Relaxed structures from a DFT study of S substituting for Ru at the coincidence interface of RuAl(110) with N-terminated TiN(111)

They can include metastable forms and reference structures, such as a clean host or a free molecule. Learned potentials proposed many of the starting structures, and made any amorphous part.

A periodic cell (Al78N84Ru77STi63), relaxed in r2SCAN with the first 68 atoms held:
303
Lattice="-2.9827 8.4365 0 -17.8964 -4.2182 0 0.0428 -0.6317 20.9972" pbc="T T T"
Ti -6.276 -0.769 17.341
Ti -1.321 0.802 17.264
Ti -15.205 1.019 17.34
Ti -4.257 1.421 17.283
Ti -18.213 1.636 17.342
Ti -11.225 5.445 17.327
Ti -3.301 6.458 17.33
Ti -16.229 -4.036 17.393
Ti -11.24 -2.417 17.398
Ti -17.233 -1.185 17.447
Ti -9.238 -0.168 17.371
Ti -12.188 0.432 17.402
Ti -7.21 2.055 17.411
Ti -16.2 3.789 17.416
Ti -5.223 4.242 17.444
Ti -8.235 4.855 17.353
Ti -6.272 7.06 17.384
Ti -14.247 -1.791 17.511
Ti -10.185 2.658 17.452
Ti -13.209 3.204 17.458
Ti -2.273 3.633 17.485
N -17.883 -4.485 18.329
N -19.894 1.172 18.316
N -3.921 3.05 18.325
N -17.866 3.3 18.32
N -6.909 3.782 18.322
N -18.877 -1.853 18.401
N -2.942 0.342 18.428
N -14.887 2.618 18.404
N -9.933 4.431 18.433
N -4.916 5.973 18.383
N -15.898 -2.361 18.492
N -10.828 -0.698 18.526
N -16.986 0.495 18.493
N -5.899 0.877 18.505
N -8.864 1.602 18.53
N -11.845 2.06 18.506
N -12.892 4.904 18.521
N -12.853 -2.908 18.565
N -7.933 -1.406 18.616
N -13.88 -0.031 18.613
N -7.905 6.545 18.618
Ru -12.301 -0.96 19.931
Ru -15.267 -0.964 19.99
Ru -9.402 -0.799 20.03
Ru -6.415 -0.804 19.986
Al -1.974 1.276 20.005
Ru -18.279 -0.886 20.083
Ru -3.489 -0.833 20.1
Al -13.861 1.266 20.127
Ru -9.4 3.31 20.069
Ru -12.399 3.364 20.076
Al -10.833 5.459 20.068
Al -16.813 -3.007 20.161
Al -10.811 -3.02 20.215
Al -19.839 1.221 20.199
Al -16.813 1.253 20.227
Al -10.934 1.277 20.153
Al -7.927 1.266 20.227
Al -4.974 1.277 20.187
Ru -18.278 3.332 20.22
Ru -3.528 3.348 20.229
Ru -15.349 3.351 20.187
Ru -6.46 3.392 20.171
Al -7.901 5.463 20.235
Al -4.966 5.511 20.235
Ru -3.383 7.598 20.181
Al -13.825 -3.034 20.267
Ru -18.413 -2.349 1.163
Ru -15.412 -2.349 1.213
Ru -12.385 -2.321 1.221
Al -16.875 -0.245 1.24
Al -13.908 -0.246 1.241
Ru -15.364 1.846 1.179
Ru -12.413 1.848 1.159
Ru -9.449 1.846 1.211
Ru -18.372 1.874 1.202
Ru -6.461 1.872 1.221
Ru -3.458 1.901 1.179
Al -13.865 3.985 1.243
Al -10.92 3.979 1.208
Ru -12.385 6.127 1.181
Ru -9.462 6.108 1.155
Ru -6.481 6.101 1.245
Ru -3.475 6.088 1.204
Al -10.931 -0.23 1.264
Al -7.913 -0.227 1.284
Al -4.968 -0.221 1.277
Al -2.029 -0.232 1.257
Al -19.901 3.98 1.303
Al -16.864 3.984 1.313
Al -7.98 3.981 1.279
Al -4.992 3.992 1.345
Al -1.933 3.991 1.262
Al -16.917 -2.337 3.316
Al -13.903 -2.332 3.328
Al -10.915 -2.328 3.312
Ru -18.378 -0.227 3.344
Ru -15.405 -0.225 3.329
Ru -12.418 -0.215 3.341
Al -19.869 1.887 3.334
Al -16.885 1.887 3.318
Al -13.9 1.887 3.321
Al -10.937 1.887 3.337
Al -1.989 1.883 3.325
Ru -15.382 3.994 3.344
Ru -12.409 3.997 3.317
Ru -9.452 3.989 3.338
Al -10.914 6.107 3.328
Al -7.981 6.097 3.333
Al -4.942 6.094 3.314
Ru -9.43 -0.216 3.362
Ru -6.45 -0.219 3.366
Ru -3.477 -0.221 3.358
Ru -0.504 -0.221 3.351
Al -7.936 1.884 3.36
Al -4.954 1.886 3.351
Ru -18.382 3.998 3.361
Ru -6.466 3.981 3.377
Ru -3.452 3.985 3.362
Ru -18.398 -2.325 5.437
Ru -15.403 -2.325 5.417
Ru -12.413 -2.314 5.427
Ru -9.473 -2.31 5.406
Al -13.922 -0.203 5.442
Ru -15.413 1.904 5.436
Ru -12.434 1.922 5.443
Al -19.875 4.004 5.45
Ru -6.406 6.106 5.384
Ru -3.463 6.108 5.448
Al -16.897 -0.215 5.46
Al -10.932 -0.181 5.458
Al -7.941 -0.207 5.487
Al -4.961 -0.227 5.488
Al -1.992 -0.21 5.466
Ru -18.377 1.897 5.45
Ru -9.424 1.927 5.461
Ru -6.441 1.867 5.515
Ru -3.477 1.887 5.48
Al -16.872 4.014 5.464
Al -13.912 4.011 5.465
Al -10.959 4.021 5.464
Al -7.934 4.005 5.46
Al -4.94 3.983 5.461
Al -1.979 4.001 5.47
Ru -9.448 6.119 5.47
Al -7.757 6.097 7.393
Al -16.907 -2.316 7.469
Al -13.892 -2.302 7.479
Al -10.94 -2.284 7.517
Al -19.864 1.907 7.546
Al -16.91 1.913 7.545
Al -13.974 1.904 7.526
Al -10.91 1.944 7.478
Al -2.001 1.899 7.54
Al -11.154 6.131 7.458
Al -4.922 6.112 7.53
Ru -18.406 -0.182 7.6
Ru -15.413 -0.204 7.582
Ru -12.437 -0.173 7.561
Ru -9.441 -0.172 7.594
Ru -3.485 -0.241 7.641
Ru -0.495 -0.231 7.563
Al -7.922 1.912 7.57
Al -4.961 1.865 7.611
Ru -18.366 4.018 7.576
Ru -15.388 4.02 7.618
Ru -6.406 4.008 7.592
Ru -3.464 4.02 7.628
Ru -9.427 4.099 7.598
Ru -6.444 -0.336 7.733
Ru -12.459 4.016 7.657
S -9.437 6.048 9.021
Al -10.962 -0.136 9.537
Al -19.9 4.066 9.532
Ru -18.381 -2.303 9.604
Ru -15.461 -2.302 9.573
Ru -12.482 -2.339 9.603
Al -16.918 -0.213 9.563
Al -13.902 -0.175 9.591
Al -1.962 -0.131 9.579
Ru -12.342 1.954 9.582
Al -4.877 3.939 9.647
Al -16.927 4.044 9.645
Al -7.805 4.02 9.585
Al -1.972 3.982 9.642
Al -8.062 -0.178 9.671
Ru -15.454 1.918 9.704
Ru -6.428 1.895 9.747
Ru -3.419 1.871 9.709
Ru -9.413 1.978 9.664
Al -10.941 4.137 9.658
Ru -9.646 -2.249 9.813
Al -4.921 -0.25 9.827
Ru -18.45 1.99 9.788
Al -13.933 3.986 9.819
Ru -6.247 6.101 9.806
Ru -3.464 6.178 9.875
N -0.012 -0.333 11.228
N -19.838 1.019 11.18
N -7.842 6.599 11.236
N -7.994 -1.297 11.267
N -10.879 -0.819 11.33
N -2.981 0.294 11.252
N -16.757 0.481 11.322
N -3.988 3.139 11.301
N -17.838 3.349 11.309
N -6.979 3.582 11.287
N -9.988 4.244 11.324
N -4.942 5.866 11.301
N -18.844 -1.65 11.406
N -5.894 0.766 11.376
N -14.873 2.83 11.413
N -12.929 4.842 11.393
N -12.855 -2.988 11.458
N -15.875 -2.325 11.473
N -13.844 -0.197 11.478
N -8.913 1.392 11.463
N -11.927 2.117 11.492
Ti -9.552 6.017 12.199
Ti -13.578 1.555 12.318
Ti -2.625 1.997 12.343
Ti -19.493 2.769 12.279
Ti -14.52 -3.417 12.403
Ti -17.529 -2.812 12.391
Ti -12.537 -1.273 12.447
Ti -10.612 0.946 12.352
Ti -16.515 2.162 12.358
Ti -5.639 2.544 12.361
Ti -8.658 3.153 12.388
Ti -3.65 4.755 12.433
Ti -6.623 5.368 12.386
Ti -4.602 7.61 12.392
Ti -9.572 -1.873 12.471
Ti -15.524 -0.658 12.454
Ti -4.607 -0.236 12.515
Ti -18.525 -0.042 12.457
Ti -7.6 0.349 12.477
Ti -11.61 3.766 12.528
Ti -14.544 4.374 12.585
N -1.313 0.831 13.643
N -18.195 1.656 13.635
N -5.276 4.221 13.648
N -8.258 4.839 13.618
N -3.279 6.451 13.614
N -6.261 7.022 13.646
N -16.219 -4.021 13.673
N -14.203 -1.813 13.739
N -17.193 -1.185 13.694
N -6.277 -0.828 13.658
N -9.256 -0.194 13.731
N -12.214 0.407 13.734
N -15.2 1.034 13.704
N -4.28 1.442 13.668
N -7.259 2.017 13.692
N -10.235 2.608 13.717
N -2.288 3.648 13.656
N -16.213 3.83 13.742
N -11.223 5.451 13.683
N -11.222 -2.384 13.758
N -13.217 3.21 13.755
Ti -17.861 -4.549 14.817
Ti -15.877 -2.312 14.934
Ti -18.873 -1.714 14.869
Ti -7.892 -1.343 14.901
Ti -10.865 -0.732 14.938
Ti -13.865 -0.141 14.929
Ti -2.958 0.263 14.854
Ti -16.866 0.484 14.901
Ti -5.947 0.877 14.905
Ti -19.858 1.11 14.866
Ti -8.912 1.485 14.946
Ti -11.898 2.085 14.938
Ti -14.858 2.685 14.938
Ti -3.933 3.093 14.868
Ti -17.853 3.293 14.866
Ti -6.909 3.686 14.876
Ti -9.898 4.335 14.887
Ti -4.977 5.922 14.876
Ti -7.944 6.516 14.869
Ti -12.882 -2.905 14.982
Ti -12.892 4.929 14.976
N -1.641 -0.857 16.049
N -14.536 -3.438 16.13
N -17.529 -2.853 16.062
N -4.614 -0.269 16.101
N -18.535 -0.062 16.102
N -7.587 0.364 16.147
N -2.623 1.974 16.06
N -16.544 2.157 16.108
N -5.602 2.577 16.088
N -19.528 2.789 16.052
N -8.58 3.188 16.11
N -11.555 3.76 16.138
N -3.616 4.776 16.06
N -6.595 5.392 16.076
N -9.563 5.992 16.107
N -9.565 -1.836 16.157
N -12.558 -1.251 16.194
N -15.542 -0.678 16.166
N -10.564 0.973 16.163
N -13.546 1.538 16.152
N -14.534 4.353 16.168

A periodic cell (Al78N84Ru77STi63), relaxed in r2SCAN with the first 68 atoms held:
303
Lattice="-2.9827 8.4365 0 -17.8964 -4.2182 0 0.0428 -0.6317 20.9972" pbc="T T T"
Ti -6.276 -0.769 17.341
Ti -1.321 0.802 17.264
Ti -15.205 1.019 17.34
Ti -4.257 1.421 17.283
Ti -18.213 1.636 17.342
Ti -11.225 5.445 17.327
Ti -3.301 6.458 17.33
Ti -16.229 -4.036 17.393
Ti -11.24 -2.417 17.398
Ti -17.233 -1.185 17.447
Ti -9.238 -0.168 17.371
Ti -12.188 0.432 17.402
Ti -7.21 2.055 17.411
Ti -16.2 3.789 17.416
Ti -5.223 4.242 17.444
Ti -8.235 4.855 17.353
Ti -6.272 7.06 17.384
Ti -14.247 -1.791 17.511
Ti -10.185 2.658 17.452
Ti -13.209 3.204 17.458
Ti -2.273 3.633 17.485
N -17.883 -4.485 18.329
N -19.894 1.172 18.316
N -3.921 3.05 18.325
N -17.866 3.3 18.32
N -6.909 3.782 18.322
N -18.877 -1.853 18.401
N -2.942 0.342 18.428
N -14.887 2.618 18.404
N -9.933 4.431 18.433
N -4.916 5.973 18.383
N -15.898 -2.361 18.492
N -10.828 -0.698 18.526
N -16.986 0.495 18.493
N -5.899 0.877 18.505
N -8.864 1.602 18.53
N -11.845 2.06 18.506
N -12.892 4.904 18.521
N -12.853 -2.908 18.565
N -7.933 -1.406 18.616
N -13.88 -0.031 18.613
N -7.905 6.545 18.618
Ru -12.301 -0.96 19.931
Ru -15.267 -0.964 19.99
Ru -9.402 -0.799 20.03
Ru -6.415 -0.804 19.986
Al -1.974 1.276 20.005
Ru -18.279 -0.886 20.083
Ru -3.489 -0.833 20.1
Al -13.861 1.266 20.127
Ru -9.4 3.31 20.069
Ru -12.399 3.364 20.076
Al -10.833 5.459 20.068
Al -16.813 -3.007 20.161
Al -10.811 -3.02 20.215
Al -19.839 1.221 20.199
Al -16.813 1.253 20.227
Al -10.934 1.277 20.153
Al -7.927 1.266 20.227
Al -4.974 1.277 20.187
Ru -18.278 3.332 20.22
Ru -3.528 3.348 20.229
Ru -15.349 3.351 20.187
Ru -6.46 3.392 20.171
Al -7.901 5.463 20.235
Al -4.966 5.511 20.235
Ru -3.383 7.598 20.181
Al -13.825 -3.034 20.267
Ru -9.454 6.091 1.15
Ru -18.409 -2.361 1.166
Ru -15.412 -2.36 1.215
Ru -12.383 -2.333 1.222
Al -16.873 -0.257 1.241
Al -13.908 -0.26 1.243
Ru -15.366 1.834 1.173
Ru -12.41 1.83 1.15
Ru -9.44 1.823 1.204
Ru -18.371 1.86 1.204
Ru -6.453 1.858 1.216
Ru -3.452 1.89 1.179
Al -13.86 3.972 1.243
Al -10.917 3.96 1.202
Ru -12.38 6.113 1.175
Ru -6.474 6.091 1.244
Ru -3.475 6.079 1.211
Al -10.927 -0.247 1.271
Al -7.907 -0.243 1.278
Al -4.96 -0.234 1.27
Al -2.023 -0.243 1.258
Al -19.897 3.966 1.307
Al -16.869 3.972 1.307
Al -7.969 3.965 1.262
Al -4.982 3.982 1.342
Al -1.931 3.98 1.264
Al -16.909 -2.364 3.325
Al -13.896 -2.355 3.333
Al -10.904 -2.365 3.312
Ru -15.405 -0.256 3.332
Ru -12.416 -0.245 3.337
Ru -6.432 -0.249 3.348
Al -7.931 1.848 3.339
Al -19.862 1.865 3.339
Al -16.88 1.858 3.322
Al -13.906 1.86 3.296
Al -10.911 1.85 3.312
Al -4.934 1.864 3.332
Al -1.981 1.861 3.325
Ru -15.391 3.966 3.326
Ru -12.395 3.959 3.316
Ru -9.425 3.96 3.307
Al -10.895 6.065 3.304
Al -7.958 6.074 3.333
Al -4.955 6.074 3.341
Ru -18.373 -0.254 3.35
Ru -9.412 -0.265 3.358
Ru -3.467 -0.245 3.355
Ru -18.376 3.972 3.368
Ru -6.454 3.96 3.366
Ru -3.447 3.967 3.367
Ru -3.483 8.19 3.356
Ru -18.396 -2.363 5.445
Ru -15.392 -2.375 5.432
Ru -12.378 -2.376 5.431
Ru -9.405 -2.359 5.411
Al -13.924 -0.28 5.447
Al -10.911 -0.248 5.437
Ru -12.423 1.842 5.41
Ru -15.38 1.862 5.436
Ru -9.41 1.871 5.427
Al -13.917 3.964 5.379
Al -10.895 3.951 5.391
Al -7.928 3.968 5.434
Ru -9.438 6.06 5.446
Ru -6.442 6.075 5.437
Al -16.888 -0.257 5.472
Al -4.955 -0.261 5.47
Al -1.991 -0.252 5.463
Al -7.89 -0.237 5.464
Ru -18.366 1.855 5.456
Ru -6.411 1.861 5.46
Ru -3.466 1.861 5.475
Al -19.868 3.963 5.46
Al -16.848 3.963 5.473
Al -4.936 3.972 5.469
Al -1.973 3.968 5.481
Ru -3.459 6.076 5.451
Al -10.842 1.795 7.438
Al -16.92 -2.384 7.484
Al -13.857 -2.359 7.486
Al -10.96 -2.23 7.485
Ru -9.386 -0.312 7.545
Al -14.034 1.743 7.5
Al -7.875 1.833 7.505
Al -19.853 1.87 7.547
Al -10.844 6.096 7.519
Al -7.948 6.073 7.514
Al -4.943 6.069 7.531
Ru -15.429 -0.294 7.606
Ru -6.396 -0.264 7.644
Ru -3.482 -0.282 7.613
Ru -0.505 -0.283 7.57
Ru -18.412 -0.229 7.622
Ru -12.422 -0.194 7.565
Al -16.892 1.863 7.551
Al -4.943 1.866 7.587
Al -2.004 1.855 7.555
Ru -18.329 3.968 7.575
Ru -9.393 3.953 7.566
Ru -6.418 3.992 7.584
Ru -3.459 3.993 7.642
Ru -15.249 3.972 7.674
S -12.838 4.032 8.19
Ru -12.364 2.016 9.444
Al -19.893 4.008 9.522
Ru -18.379 -2.395 9.621
Ru -15.446 -2.351 9.578
Ru -12.466 -2.35 9.618
Al -16.939 -0.287 9.582
Al -10.897 -0.274 9.558
Al -7.93 -0.296 9.557
Al -13.886 -0.19 9.608
Al -2.036 -0.224 9.585
Ru -9.348 1.787 9.581
Al -7.877 3.918 9.562
Al -4.897 3.913 9.639
Al -16.933 4.002 9.624
Ru -12.402 5.918 9.594
Al -4.985 -0.268 9.732
Ru -3.432 1.831 9.722
Ru -15.491 1.857 9.731
Ru -6.421 1.871 9.717
Al -10.73 3.88 9.681
Al -1.968 3.92 9.677
Ru -18.472 1.943 9.807
Ru -9.414 5.986 9.799
Ru -6.426 5.991 9.762
Ru -3.534 6.147 9.861
Al -14.125 3.985 10.135
N -7.954 -1.338 11.18
N -0.014 -0.304 11.216
N -1.966 5.24 11.18
N -7.91 6.624 11.173
N -2.957 0.3 11.273
N -16.748 0.496 11.302
N -4 3.142 11.291
N -17.839 3.343 11.306
N -6.979 3.603 11.27
N -5.011 5.91 11.267
N -18.856 -1.62 11.388
N -10.947 -0.75 11.406
N -5.919 0.777 11.369
N -11.958 2.173 11.446
N -9.947 4.352 11.35
N -12.931 4.86 11.41
N -12.827 -2.998 11.48
N -15.877 -2.309 11.471
N -13.853 -0.179 11.492
N -8.952 1.439 11.467
N -14.883 2.817 11.468
Ti -10.637 0.991 12.338
Ti -13.563 1.565 12.335
Ti -2.638 2.002 12.338
Ti -19.5 2.785 12.284
Ti -14.529 -3.413 12.383
Ti -17.545 -2.799 12.388
Ti -9.573 -1.848 12.375
Ti -7.619 0.367 12.434
Ti -16.526 2.157 12.384
Ti -5.658 2.553 12.351
Ti -8.634 3.152 12.382
Ti -3.655 4.774 12.395
Ti -6.606 5.377 12.424
Ti -4.608 7.627 12.401
Ti -12.542 -1.254 12.46
Ti -15.53 -0.653 12.469
Ti -4.624 -0.233 12.47
Ti -18.545 -0.031 12.457
Ti -11.603 3.795 12.525
Ti -9.575 5.988 12.464
Ti -14.558 4.403 12.689
N -1.317 0.848 13.638
N -18.204 1.662 13.635
N -2.301 3.661 13.648
N -5.28 4.233 13.636
N -3.29 6.459 13.603
N -6.28 7.038 13.641
N -16.226 -4.011 13.666
N -14.212 -1.809 13.745
N -17.203 -1.174 13.693
N -6.282 -0.786 13.687
N -9.257 -0.185 13.706
N -12.227 0.431 13.739
N -15.206 1.041 13.713
N -4.288 1.445 13.658
N -7.267 2.026 13.68
N -10.244 2.627 13.715
N -8.254 4.842 13.652
N -11.24 5.474 13.692
N -11.224 -2.362 13.769
N -13.208 3.217 13.772
N -16.22 3.837 13.758
Ti -17.873 -4.543 14.817
Ti -2.971 0.266 14.84
Ti -15.89 -2.307 14.933
Ti -18.882 -1.71 14.867
Ti -7.912 -1.318 14.906
Ti -10.867 -0.724 14.93
Ti -13.88 -0.131 14.943
Ti -16.876 0.49 14.904
Ti -5.952 0.881 14.891
Ti -19.868 1.125 14.857
Ti -8.917 1.502 14.928
Ti -11.908 2.103 14.941
Ti -3.945 3.112 14.858
Ti -17.859 3.301 14.865
Ti -6.932 3.713 14.868
Ti -9.894 4.331 14.909
Ti -4.981 5.93 14.865
Ti -7.939 6.536 14.892
Ti -12.911 -2.895 15.002
Ti -14.862 2.685 14.961
Ti -12.873 4.95 14.973
N -1.644 -0.851 16.046
N -14.545 -3.431 16.135
N -17.54 -2.849 16.061
N -4.617 -0.255 16.104
N -18.542 -0.058 16.101
N -7.593 0.373 16.145
N -2.634 1.98 16.053
N -16.55 2.161 16.113
N -5.607 2.583 16.081
N -19.535 2.794 16.053
N -8.583 3.186 16.116
N -11.555 3.765 16.144
N -3.623 4.779 16.057
N -6.596 5.398 16.079
N -9.567 6.005 16.109
N -9.567 -1.822 16.16
N -12.558 -1.245 16.197
N -15.551 -0.677 16.168
N -10.563 0.978 16.16
N -13.544 1.542 16.157
N -14.533 4.364 16.168

A slab (Al78N84Ru77STi63), relaxed in r2SCAN with the first 68 atoms held:
303
Lattice="-2.9827 8.4365 0 -17.8964 -4.2182 0 0 0 32.23" pbc="T T F"
Ti -1.321 0.802 12.336
Ti -6.276 -0.769 12.412
Ti -9.238 -0.168 12.442
Ti -15.205 1.019 12.412
Ti -4.257 1.421 12.355
Ti -18.213 1.636 12.414
Ti -8.235 4.855 12.425
Ti -11.225 5.445 12.398
Ti -3.301 6.458 12.401
Ti -11.24 -2.417 12.469
Ti -17.233 -1.185 12.519
Ti -12.188 0.432 12.473
Ti -7.21 2.055 12.483
Ti -10.185 2.658 12.524
Ti -13.209 3.204 12.53
Ti -16.2 3.789 12.487
Ti -5.223 4.242 12.515
Ti -19.212 4.401 12.464
Ti -6.272 7.06 12.455
Ti -14.247 -1.791 12.582
Ti -2.273 3.633 12.556
N -3.921 3.05 13.396
N -17.866 3.3 13.392
N -6.909 3.782 13.394
N -1.998 5.39 13.387
N -2.969 8.17 13.4
N -2.942 0.342 13.499
N -0.981 2.365 13.473
N -14.887 2.618 13.476
N -9.933 4.431 13.505
N -4.916 5.973 13.455
N -12.853 -2.908 13.636
N -15.898 -2.361 13.563
N -10.828 -0.698 13.597
N -16.986 0.495 13.564
N -5.899 0.877 13.577
N -8.864 1.602 13.601
N -11.845 2.06 13.577
N -12.892 4.904 13.593
N -7.933 -1.406 13.687
N -13.88 -0.031 13.684
N -7.905 6.545 13.69
Ru -12.301 -0.96 15.003
Ru -15.267 -0.964 15.062
Ru -9.402 -0.799 15.101
Ru -6.415 -0.804 15.058
Al -1.974 1.276 15.077
Ru -9.4 3.31 15.141
Ru -12.399 3.364 15.148
Al -10.833 5.459 15.139
Al -16.813 -3.007 15.232
Ru -18.279 -0.886 15.155
Al -13.861 1.266 15.199
Al -10.934 1.277 15.225
Ru -6.46 3.392 15.242
Ru -6.472 7.604 15.171
Al -13.825 -3.034 15.338
Al -16.813 1.253 15.299
Al -7.927 1.266 15.298
Al -4.974 1.277 15.258
Ru -18.278 3.332 15.291
Ru -3.528 3.348 15.3
Ru -15.349 3.351 15.258
Al -13.794 5.417 15.286
Al -1.943 5.439 15.27
Al -7.901 5.463 15.307
Al -4.966 5.511 15.307
Ru -3.383 7.598 15.253
N -15.862 -2.291 6.54
N -7.932 -1.292 6.541
N -2.956 0.321 6.5
N -16.857 0.519 6.537
N -5.947 0.921 6.52
N -8.925 1.519 6.549
N -0.954 2.533 6.512
N -3.948 3.134 6.51
N -17.85 3.335 6.534
N -6.937 3.728 6.522
N -9.92 4.326 6.541
N -1.95 5.341 6.513
N -4.942 5.941 6.506
N -7.933 6.54 6.517
N -2.943 8.158 6.505
N -12.888 -2.898 6.559
N -10.907 -0.689 6.559
N -13.879 -0.087 6.559
N -11.898 2.117 6.563
N -14.872 2.725 6.558
N -12.898 4.931 6.558
Ti -2.617 2.022 7.247
Ti -4.607 7.643 7.237
Ti -14.542 -3.407 7.305
Ti -17.523 -2.799 7.264
Ti -9.581 -1.805 7.302
Ti -12.555 -1.201 7.317
Ti -15.535 -0.594 7.3
Ti -4.616 -0.192 7.251
Ti -18.522 0.012 7.269
Ti -7.596 0.407 7.293
Ti -10.57 1.007 7.322
Ti -13.548 1.609 7.317
Ti -16.531 2.217 7.289
Ti -5.604 2.622 7.268
Ti -19.515 2.822 7.255
Ti -8.588 3.219 7.293
Ti -11.57 3.818 7.309
Ti -14.55 4.423 7.316
Ti -3.614 4.832 7.263
Ti -6.6 5.428 7.264
Ti -9.584 6.028 7.278
N -17.191 -1.181 8.83
N -6.275 -0.77 8.814
N -9.256 -0.168 8.844
N -1.297 0.831 8.792
N -4.285 1.433 8.797
N -18.181 1.627 8.824
N -7.264 2.037 8.829
N -2.278 3.647 8.799
N -16.194 3.843 8.845
N -5.275 4.248 8.796
N -19.182 4.445 8.815
N -8.261 4.843 8.814
N -11.241 5.444 8.837
N -3.276 6.45 8.797
N -6.273 7.054 8.795
N -11.236 -2.387 8.858
N -14.208 -1.79 8.858
N -12.23 0.42 8.86
N -15.201 1.017 8.852
N -10.243 2.634 8.852
N -13.215 3.235 8.858
Ti -2.967 0.286 9.872
Ti -16.838 0.49 9.937
Ti -5.959 0.901 9.931
Ti -0.97 2.51 9.912
Ti -3.957 3.106 9.932
Ti -17.835 3.295 9.937
Ti -6.925 3.719 9.95
Ti -9.91 4.327 9.944
Ti -1.952 5.313 9.922
Ti -4.971 5.923 9.925
Ti -7.962 6.53 9.937
Ti -2.923 8.119 9.873
Ti -12.879 -2.907 9.996
Ti -15.856 -2.312 9.978
Ti -7.937 -1.311 9.961
Ti -10.868 -0.714 9.985
Ti -13.838 -0.125 9.979
Ti -8.911 1.514 9.996
Ti -11.892 2.108 9.993
Ti -14.867 2.703 9.969
Ti -12.897 4.932 9.97
N -17.523 -2.856 11.131
N -2.616 1.968 11.119
N -19.529 2.787 11.119
N -3.613 4.774 11.133
N -6.596 5.405 11.148
N -4.628 7.589 11.108
N -9.574 -1.838 11.206
N -12.559 -1.253 11.249
N -15.541 -0.675 11.231
N -4.615 -0.252 11.157
N -18.524 -0.066 11.171
N -7.584 0.371 11.21
N -10.566 0.978 11.226
N -13.549 1.544 11.211
N -16.536 2.159 11.172
N -5.601 2.583 11.156
N -8.591 3.196 11.189
N -11.568 3.767 11.205
N -14.53 4.357 11.218
N -17.51 4.993 11.195
N -9.571 6.003 11.164
Ru -15.32 1.201 17.249
Ru -12.369 1.204 17.227
Ru -0.471 1.227 17.235
Ru -12.342 5.486 17.249
Ru -9.417 5.47 17.225
Ru -15.367 -2.992 17.285
Al -16.833 -0.887 17.314
Al -13.864 -0.891 17.307
Al -10.889 -0.873 17.327
Al -7.87 -0.865 17.346
Al -4.922 -0.86 17.346
Ru -18.33 1.227 17.277
Ru -9.404 1.207 17.278
Ru -6.416 1.235 17.292
Ru -3.414 1.26 17.251
Al -13.822 3.344 17.311
Al -10.874 3.338 17.274
Al -7.933 3.343 17.344
Al -1.895 3.35 17.341
Ru -3.436 5.449 17.285
Ru -15.323 5.472 17.299
Ru -6.434 5.466 17.318
Al -4.968 7.565 17.332
Al -19.858 3.337 17.377
Al -16.821 3.339 17.384
Al -4.945 3.354 17.42
Al -16.869 -2.987 19.393
Al -13.862 -2.989 19.408
Ru -18.333 -0.878 19.421
Ru -15.351 -0.879 19.401
Ru -12.372 -0.875 19.411
Ru -9.39 -0.87 19.423
Ru -6.405 -0.865 19.43
Al -16.834 1.234 19.39
Al -13.852 1.234 19.388
Al -10.889 1.235 19.399
Al -7.903 1.237 19.422
Al -4.904 1.244 19.414
Al -1.939 1.238 19.399
Ru -18.341 3.344 19.436
Ru -15.334 3.345 19.414
Ru -12.361 3.341 19.382
Ru -9.402 3.343 19.405
Ru -3.419 3.341 19.445
Al -13.838 5.453 19.407
Al -10.885 5.457 19.385
Al -7.922 5.459 19.399
Al -4.916 5.453 19.42
Al -1.94 5.453 19.414
Ru -6.411 7.571 19.437
Ru -3.443 7.568 19.432
Ru -6.428 3.343 19.452
Ru -15.358 -2.985 21.517
Al -16.837 -0.877 21.519
Al -13.867 -0.879 21.516
Al -10.878 -0.871 21.522
Al -7.903 -0.859 21.527
Al -4.91 -0.867 21.55
Ru -18.327 1.237 21.517
Ru -15.346 1.236 21.516
Ru -12.378 1.231 21.52
Ru -9.395 1.241 21.53
Ru -6.401 1.246 21.548
Ru -3.423 1.232 21.545
Ru -0.447 1.238 21.525
Al -19.838 3.34 21.528
Al -16.832 3.347 21.513
Al -13.848 3.345 21.509
Al -10.896 3.342 21.509
Al -7.905 3.35 21.543
Al -1.93 3.349 21.534
Ru -15.345 5.456 21.521
Ru -12.367 5.459 21.523
Ru -9.417 5.459 21.5
Ru -6.414 5.455 21.52
Ru -3.424 5.455 21.55
Al -4.922 3.351 21.55
Al -4.925 7.56 21.554
Al -7.982 5.459 23.544
Al -16.831 -2.975 23.628
Al -13.862 -2.983 23.613
Ru -18.33 -0.869 23.608
Ru -15.346 -0.872 23.616
Ru -12.375 -0.877 23.611
Ru -9.389 -0.863 23.624
Ru -6.42 -0.849 23.622
Al -19.815 1.236 23.621
Al -16.834 1.237 23.614
Al -13.862 1.239 23.635
Al -10.899 1.235 23.626
Al -1.934 1.226 23.647
Al -7.894 1.257 23.639
Ru -18.328 3.34 23.602
Ru -9.414 3.335 23.607
Ru -15.343 3.351 23.609
Ru -12.373 3.351 23.614
Al -13.856 5.46 23.625
Al -10.88 5.462 23.634
Al -4.919 5.458 23.607
Al -4.91 1.238 23.657
Ru -6.402 3.401 23.691
Ru -3.418 3.361 23.673
Ru -6.397 7.511 23.691
Ru -3.412 7.554 23.675
Ru -15.319 -2.962 25.722
Al -16.84 -0.901 25.702
Al -10.895 -0.884 25.706
Al -7.89 -0.864 25.724
Al -13.855 -0.849 25.703
Al -4.954 -0.792 25.709
Ru -18.309 1.238 25.694
Ru -15.367 1.238 25.723
Ru -12.373 1.244 25.729
Ru -9.425 1.21 25.721
Ru -0.423 1.188 25.724
Ru -6.414 1.272 25.747
Ru -3.408 1.27 25.748
Al -13.863 3.349 25.703
Al -7.978 3.274 25.707
Al -1.86 3.294 25.683
Al -19.749 3.395 25.683
Al -16.831 3.362 25.688
Al -10.881 3.357 25.708
Ru -6.611 5.427 25.737
Ru -15.358 5.461 25.716
Ru -12.365 5.463 25.717
Ru -9.366 5.463 25.735
Al -4.881 3.379 25.779
Al -4.905 7.54 25.781
S -4.802 5.504 27.106
